Relaxed structures: K2PbCuBr6

In K2PbCuBr6, every Br atom was replaced by Cl or I. Each began in the structure of K2PbCuBr6, and the atoms and the lattice relaxed within its symmetry.

K2PbCuBr6 (Fm-3m), unstable to distortion according to a learned potential, relaxed in revPBE (SIESTA):
{"group": "Fm-3m", "cell": {"a": 11.238}, "sites": [["Br", "24e", 0, 0, 0.237], ["Cu", "4a", 0, 0, 0], ["K", "8c", 0.25, 0.25, 0.25], ["Pb", "4b", 0, 0, 0.5]]}

K2PbCuCl6 (Fm-3m), unstable to distortion according to a learned potential, relaxed in PBEsol (GPAW):
{"group": "Fm-3m", "cell": {"a": 10.224}, "sites": [["Cl", "24e", 0, 0, 0.2345], ["Cu", "4a", 0, 0, 0], ["K", "8c", 0.25, 0.25, 0.25], ["Pb", "4b", 0, 0, 0.5]]}

K2PbCuCl6 (Fm-3m), unstable to distortion according to a learned potential, relaxed in revPBE (SIESTA):
{"group": "Fm-3m", "cell": {"a": 10.656}, "sites": [["Cl", "24e", 0, 0, 0.2359], ["Cu", "4a", 0, 0, 0], ["K", "8c", 0.25, 0.25, 0.25], ["Pb", "4b", 0, 0, 0.5]]}

K2PbCuI6 (Fm-3m), unstable to distortion according to a learned potential, relaxed in PBEsol (GPAW):
{"group": "Fm-3m", "cell": {"a": 11.616}, "sites": [["Cu", "4a", 0, 0, 0], ["I", "24e", 0, 0, 0.2362], ["K", "8c", 0.25, 0.25, 0.25], ["Pb", "4b", 0, 0, 0.5]]}

K2PbCuI6 (Fm-3m), unstable to distortion according to a learned potential, relaxed in revPBE (SIESTA):
{"group": "Fm-3m", "cell": {"a": 12.107}, "sites": [["Cu", "4a", 0, 0, 0], ["I", "24e", 0, 0, 0.2374], ["K", "8c", 0.25, 0.25, 0.25], ["Pb", "4b", 0, 0, 0.5]]}

K2PbCuCl6 (Fm-3m), held on the lattice of K2PbCuBr6, relaxed in r2SCAN (VASP):
{"group": "Fm-3m", "cell": {"a": 10.911}, "sites": [["Cl", "24e", 0, 0, 0.234], ["Cu", "4a", 0, 0, 0], ["K", "8c", 0.25, 0.25, 0.25], ["Pb", "4b", 0, 0, 0.5]]}

K2PbCuCl6 (Fm-3m), held on the lattice of K2PbCuBr6, relaxed in PBEsol (GPAW):
{"group": "Fm-3m", "cell": {"a": 10.798}, "sites": [["Cl", "24e", 0, 0, 0.2339], ["Cu", "4a", 0, 0, 0], ["K", "8c", 0.25, 0.25, 0.25], ["Pb", "4b", 0, 0, 0.5]]}

K2PbCuCl6 (Fm-3m), held on the lattice of K2PbCuBr6, relaxed in revPBE (SIESTA):
{"group": "Fm-3m", "cell": {"a": 11.239}, "sites": [["Cl", "24e", 0, 0, 0.2374], ["Cu", "4a", 0, 0, 0], ["K", "8c", 0.25, 0.25, 0.25], ["Pb", "4b", 0, 0, 0.5]]}
